Relaxed surfaces of NaMg4P3 (P4/mmm)

Miller indices refer to the conventional cell with roughly a = 4.3 Å, c = 9.1 Å. A slab's termination, or an adsorbate's site, needn't be the most stable one. Unless it was free, the lattice is the bulk crystal's, which may come from another functional.

A (001) slab (16 Mg, 4 Na and 12 P atoms), relaxed in r2SCAN+rVV10 with the first 18 atoms held:
32
Lattice="4.2932 0 0 0 8.5863 0 0 0 34.2462" pbc="T T F"
P 0 0 12.267
P 0 4.293 12.267
Mg 2.147 0 13.898
Mg 0 2.147 13.898
Mg 2.147 4.293 13.898
Mg 0 6.44 13.898
P 2.147 2.147 15.192
P 2.147 6.44 15.192
Na 0 0 17.123
Na 0 4.293 17.123
P 2.147 2.147 19.054
P 2.147 6.44 19.054
Mg 2.147 0 20.348
Mg 0 2.147 20.348
Mg 2.147 4.293 20.348
Mg 0 6.44 20.348
P 0 0 21.98
P 0 4.293 21.98
Na 0 0 8.147
P 2.147 2.043 9.342
P 2.147 6.544 9.342
Mg 2.147 4.293 10.452
Mg 0 2.16 10.646
Mg 0 6.426 10.646
Mg 2.147 0 10.753
Mg 2.147 4.293 23.493
Mg 0 2.133 23.601
Mg 0 6.454 23.601
Mg 2.147 0 23.794
P 2.147 2.251 24.904
P 2.147 6.336 24.904
Na 0 4.293 26.099

A (001) slab (24 Mg, 6 Na and 18 P atoms), relaxed in r2SCAN+rVV10 with the first 18 atoms held:
48
Lattice="4.2932 0 0 0 8.5863 0 0 0 43.9592" pbc="T T F"
Na 0 0 17.123
Na 0 4.293 17.123
P 2.147 2.147 19.054
P 2.147 6.44 19.054
Mg 2.147 0 20.348
Mg 0 2.147 20.348
Mg 2.147 4.293 20.348
Mg 0 6.44 20.348
P 0 0 21.98
P 0 4.293 21.98
Mg 2.147 0 23.612
Mg 0 2.147 23.612
Mg 2.147 4.293 23.612
Mg 0 6.44 23.612
P 2.147 2.147 24.905
P 2.147 6.44 24.905
Na 0 0 26.836
Na 0 4.293 26.836
Na 0 0 8.162
P 2.147 2 9.356
P 2.147 6.586 9.356
Mg 2.147 4.293 10.358
Mg 0 2.137 10.656
Mg 0 6.45 10.656
Mg 2.147 0 10.839
P 0 4.293 12.174
P 0 0 12.37
Mg 2.147 4.293 13.771
Mg 0 2.172 13.907
Mg 0 6.414 13.907
Mg 2.147 0 14.015
P 2.147 2.207 15.188
P 2.147 6.38 15.188
P 2.147 2.086 28.771
P 2.147 6.5 28.771
Mg 2.147 4.293 29.944
Mg 0 2.121 30.052
Mg 0 6.465 30.052
Mg 2.147 0 30.188
P 0 4.293 31.589
P 0 0 31.785
Mg 2.147 4.293 33.12
Mg 0 2.157 33.303
Mg 0 6.43 33.303
Mg 2.147 0 33.601
P 2.147 2.293 34.604
P 2.147 6.294 34.604
Na 0 4.293 35.797
